Relaxed structures: Rb2TeSe2

In Rb2TeSe2, a fraction x of the Te atoms was replaced by S. Every composition used one cell of 10 atoms with 2 of these sites, and the atoms and the lattice relaxed.

Rb2TeSe2 (Cmc21), relaxed in PBEsol (GPAW):
{"group": "Cmc2_1", "cell": {"a": 7.757, "b": 10.994, "c": 7.787}, "sites": [["Rb", "4a", 0, 0.0785, 0.0003], ["Rb", "4a", 0, 0.4062, 0.8036], ["Se", "8b", 0.2484, 0.1673, 0.6583], ["Te", "4a", 0, 0.2736, 0.3679]]}

Rb2TeSe2 (Cmc21), relaxed in SG4 (VASP):
{"group": "Cmc2_1", "cell": {"a": 7.748, "b": 11.064, "c": 7.803}, "sites": [["Rb", "4a", 0, 0.0795, 0.0002], ["Rb", "4a", 0, 0.4069, 0.8038], ["Se", "8b", 0.2481, 0.1689, 0.6581], ["Te", "4a", 0, 0.2733, 0.3684]]}

Rb4TeSSe4 (Cm), relaxed in PBEsol (GPAW):
{"group": "Cm", "cell": {"a": 10.989, "b": 7.665, "c": 7.798, "beta": 91.42}, "sites": [["Rb", "2a", 0.0844, 0, 0.9834], ["Rb", "2a", 0.0987, 0.5, 0.7183], ["Rb", "2a", 0.4075, 0, 0.1897], ["Rb", "2a", 0.4168, 0.5, 0.4878], ["S", "2a", 0.2076, 0.5, 0.1783], ["Se", "4b", 0.1635, 0.2605, 0.3373], ["Se", "4b", 0.3362, 0.2509, 0.8337], ["Te", "2a", 0.2856, 0, 0.6234]]}

Rb4TeSSe4 (Cm), relaxed in SG4 (VASP):
{"group": "Cm", "cell": {"a": 11.072, "b": 7.677, "c": 7.869, "beta": 91.85}, "sites": [["Rb", "2a", 0.0873, 0, 0.9811], ["Rb", "2a", 0.0987, 0.5, 0.7179], ["Rb", "2a", 0.4071, 0, 0.1897], ["Rb", "2a", 0.4155, 0.5, 0.4891], ["S", "2a", 0.2058, 0.5, 0.1832], ["Se", "4b", 0.1632, 0.2609, 0.3389], ["Se", "4b", 0.3365, 0.2496, 0.8313], ["Te", "2a", 0.2861, 0, 0.6214]]}

Rb2SSe2 (Cmc21), relaxed in PBEsol (GPAW):
{"group": "Cmc2_1", "cell": {"a": 7.531, "b": 11.072, "c": 7.642}, "sites": [["Rb", "4a", 0, 0.0917, 0.0315], ["Rb", "4a", 0, 0.4023, 0.7847], ["S", "4a", 0, 0.3036, 0.3354], ["Se", "8b", 0.2415, 0.3403, 0.1685]]}

Rb2SSe2 (Cmc21), relaxed in HSE06 (VASP):
{"group": "Cmc2_1", "cell": {"a": 7.787, "b": 11.218, "c": 7.998}, "sites": [["Rb", "4a", 0, 0.0947, 0.0314], ["Rb", "4a", 0, 0.3958, 0.7827], ["S", "4a", 0, 0.31, 0.3291], ["Se", "8b", 0.2313, 0.3462, 0.1727]]}
